Relaxed surfaces of Ni5Pt3O12 (R-3)

Miller indices refer to the conventional cell with roughly a = 10.2 Å, c = 13.6 Å. A slab's termination, or an adsorbate's site, needn't be the most stable one. Unless it was free, the lattice is the bulk crystal's, which may come from another functional.

A (0001) slab with H2O added as an adsorbate (2 H, 20 Ni, 49 O and 12 Pt atoms), relaxed in r2SCAN with the first 40 atoms held:
83
Lattice="10.1418 0 0 -5.0709 8.783 0 0 0 22.7299" pbc="T T F"
Ni 0 0 6.316
Ni 2.495 4.342 6.353
Ni -2.558 4.451 6.353
Ni 0.063 8.773 6.353
O 0.855 1.602 6.708
O -1.615 2.888 6.698
O 3.377 5.94 6.698
O -4.111 7.242 6.708
O -1.762 8.738 6.698
O 3.256 8.723 6.708
O 5.847 1.622 6.755
O 3.552 2.908 6.755
O 5.813 4.253 6.755
O 0.717 4.455 6.787
O -1.571 5.934 6.787
O 0.854 7.177 6.787
Pt 2.576 1.492 7.745
Pt 7.561 1.484 7.745
Pt 5.076 5.806 7.745
Ni 0 5.855 7.802
Ni 5.071 2.928 7.893
Pt -0.014 2.977 7.901
Pt -2.486 7.307 7.901
Pt 2.5 7.282 7.901
O 1.789 0.083 8.945
O 9.175 1.507 8.945
O 4.169 1.572 8.933
O 6.696 2.824 8.933
O 4.348 4.387 8.933
O -0.754 4.542 8.949
O 1.515 5.859 8.949
O -0.76 7.165 8.949
O 4.249 7.192 8.945
O 6.832 0.074 8.974
O 1.719 2.829 8.974
O 6.662 5.88 8.974
Ni 0 0 9.803
Ni 5.049 0.019 9.76
Ni 2.563 4.401 9.76
Ni 7.601 4.363 9.76
Ni 0.002 5.854 10.429
Ni 2.543 1.492 10.477
Ni 7.576 1.451 10.469
Ni 5.095 5.839 10.47
O 0.758 1.314 11.278
O 5.785 1.461 11.293
O -1.722 3.023 11.259
O 3.445 3.033 11.292
O 0.97 4.345 11.287
O 5.976 4.287 11.294
O -1.785 5.771 11.292
O 3.314 5.786 11.264
O 0.821 7.444 11.296
O -4.299 7.475 11.282
O -1.591 8.76 11.263
O 3.555 8.779 11.283
Pt 0.018 2.872 12.328
Ni 5.065 2.927 12.333
Pt -2.586 7.335 12.335
Pt 2.573 7.358 12.335
Ni 0.01 0.003 12.427
Pt 5.063 0.056 12.491
Pt 2.585 4.366 12.486
Pt 7.565 4.361 12.485
O -0.708 1.396 13.444
O 4.222 7.466 13.443
O -3.508 8.703 13.44
O 4.332 1.621 13.466
O 1.624 2.949 13.519
O 6.587 2.943 13.47
O -0.859 4.239 13.528
O 4.299 4.232 13.475
O -3.308 5.901 13.536
O 1.826 5.915 13.531
O 1.692 8.705 13.541
O -0.951 7.381 13.553
Ni 7.658 1.521 13.864
Ni 0.022 5.816 13.914
Ni 5.006 5.869 13.873
Ni 2.549 1.411 14.06
H -1.487 8.214 14.947
O 3.322 0.188 15.538
H 4.165 0.583 15.788

A (0001) slab with NH3 added as an adsorbate (3 H, 1 N, 20 Ni, 48 O and 12 Pt atoms), relaxed in r2SCAN with the first 40 atoms held:
84
Lattice="10.1418 0 0 -5.0709 8.783 0 0 0 22.7299" pbc="T T F"
Ni 0 0 6.316
Ni 2.495 4.342 6.353
Ni -2.558 4.451 6.353
Ni 0.063 8.773 6.353
O 0.855 1.602 6.708
O -1.615 2.888 6.698
O 3.377 5.94 6.698
O -4.111 7.242 6.708
O -1.762 8.738 6.698
O 3.256 8.723 6.708
O 5.847 1.622 6.755
O 3.552 2.908 6.755
O 5.813 4.253 6.755
O 0.717 4.455 6.787
O -1.571 5.934 6.787
O 0.854 7.177 6.787
Pt 2.576 1.492 7.745
Pt 7.561 1.484 7.745
Pt 5.076 5.806 7.745
Ni 0 5.855 7.802
Ni 5.071 2.928 7.893
Pt -0.014 2.977 7.901
Pt -2.486 7.307 7.901
Pt 2.5 7.282 7.901
O 1.789 0.083 8.945
O 9.175 1.507 8.945
O 4.169 1.572 8.933
O 6.696 2.824 8.933
O 4.348 4.387 8.933
O -0.754 4.542 8.949
O 1.515 5.859 8.949
O -0.76 7.165 8.949
O 4.249 7.192 8.945
O 6.832 0.074 8.974
O 1.719 2.829 8.974
O 6.662 5.88 8.974
Ni 0 0 9.803
Ni 5.049 0.019 9.76
Ni 2.563 4.401 9.76
Ni 7.601 4.363 9.76
Ni 0 5.857 10.429
Ni 2.535 1.495 10.47
Ni 7.58 1.458 10.477
Ni 5.097 5.833 10.469
O 8.625 0.001 11.277
O 0.746 1.322 11.285
O 5.797 1.47 11.294
O -1.718 3.027 11.264
O 3.441 3.032 11.297
O 5.982 4.279 11.297
O 0.966 4.352 11.293
O -1.788 5.776 11.293
O 3.314 5.778 11.259
O -4.312 7.472 11.283
O 0.823 7.451 11.283
O -1.598 8.763 11.261
Pt 0.009 2.878 12.339
Ni 5.082 2.925 12.337
Pt -2.59 7.335 12.332
Pt 2.575 7.362 12.325
Ni 10.131 0.009 12.428
Pt 5.068 0.056 12.482
Pt 2.582 4.371 12.488
Pt 7.565 4.36 12.492
O -0.713 1.394 13.447
O 4.215 7.472 13.446
O -3.507 8.709 13.444
O 4.335 1.608 13.477
O 6.583 2.95 13.476
O 1.613 2.968 13.544
O 4.299 4.232 13.474
O -0.844 4.281 13.537
O -3.311 5.901 13.541
O 1.829 5.922 13.528
O -0.965 7.412 13.529
O 1.705 8.718 13.509
Ni 2.563 1.401 13.858
Ni 0.02 5.894 13.899
Ni 4.999 5.871 13.859
Ni 7.633 1.494 14.094
H -1.349 3.376 15.111
N 8.303 2.64 15.635
H -1.17 2.183 16.242
H 7.579 3.069 16.198

A (0001) slab (20 Ni, 48 O and 12 Pt atoms), relaxed in r2SCAN with the first 40 atoms held:
80
Lattice="10.1418 0 0 -5.0709 8.783 0 0 0 22.7299" pbc="T T F"
Ni 0 0 6.316
Ni 2.495 4.342 6.353
Ni -2.558 4.451 6.353
Ni 0.063 8.773 6.353
O 0.855 1.602 6.708
O -1.615 2.888 6.698
O 3.377 5.94 6.698
O -4.111 7.242 6.708
O -1.762 8.738 6.698
O 3.256 8.723 6.708
O 5.847 1.622 6.755
O 3.552 2.908 6.755
O 5.813 4.253 6.755
O 0.717 4.455 6.787
O -1.571 5.934 6.787
O 0.854 7.177 6.787
Pt 2.576 1.492 7.745
Pt 7.561 1.484 7.745
Pt 5.076 5.806 7.745
Ni 0 5.855 7.802
Ni 5.071 2.928 7.893
Pt -0.014 2.977 7.901
Pt -2.486 7.307 7.901
Pt 2.5 7.282 7.901
O 1.789 0.083 8.945
O 9.175 1.507 8.945
O 4.169 1.572 8.933
O 6.696 2.824 8.933
O 4.348 4.387 8.933
O -0.754 4.542 8.949
O 1.515 5.859 8.949
O -0.76 7.165 8.949
O 4.249 7.192 8.945
O 6.832 0.074 8.974
O 1.719 2.829 8.974
O 6.662 5.88 8.974
Ni 0 0 9.803
Ni 5.049 0.019 9.76
Ni 2.563 4.401 9.76
Ni 7.601 4.363 9.76
Ni 0 5.856 10.43
Ni 2.541 1.493 10.473
Ni 7.579 1.456 10.471
Ni 5.093 5.837 10.473
O 0.754 1.315 11.284
O 5.795 1.469 11.299
O -1.719 3.026 11.26
O 3.447 3.031 11.299
O 0.967 4.348 11.288
O 5.973 4.284 11.299
O -1.79 5.773 11.287
O 3.311 5.782 11.258
O 0.822 7.447 11.287
O -4.311 7.474 11.284
O -1.591 8.76 11.259
O 3.555 8.78 11.284
Pt 0.014 2.879 12.332
Ni 5.071 2.928 12.339
Pt -2.585 7.333 12.331
Pt 2.572 7.356 12.331
Ni 0 0.001 12.43
Pt 5.066 0.051 12.486
Pt 2.581 4.371 12.487
Pt 7.566 4.364 12.487
O -0.717 1.401 13.447
O 4.217 7.463 13.445
O -3.501 8.705 13.445
O 4.328 1.604 13.476
O 6.591 2.948 13.478
O 1.615 2.969 13.535
O 4.296 4.234 13.476
O -0.855 4.255 13.525
O -3.308 5.902 13.535
O 1.815 5.916 13.524
O -0.96 7.398 13.524
O 1.694 8.699 13.534
Ni 2.558 1.404 13.879
Ni 7.648 1.514 13.878
Ni 0 5.857 13.916
Ni 5.007 5.868 13.878
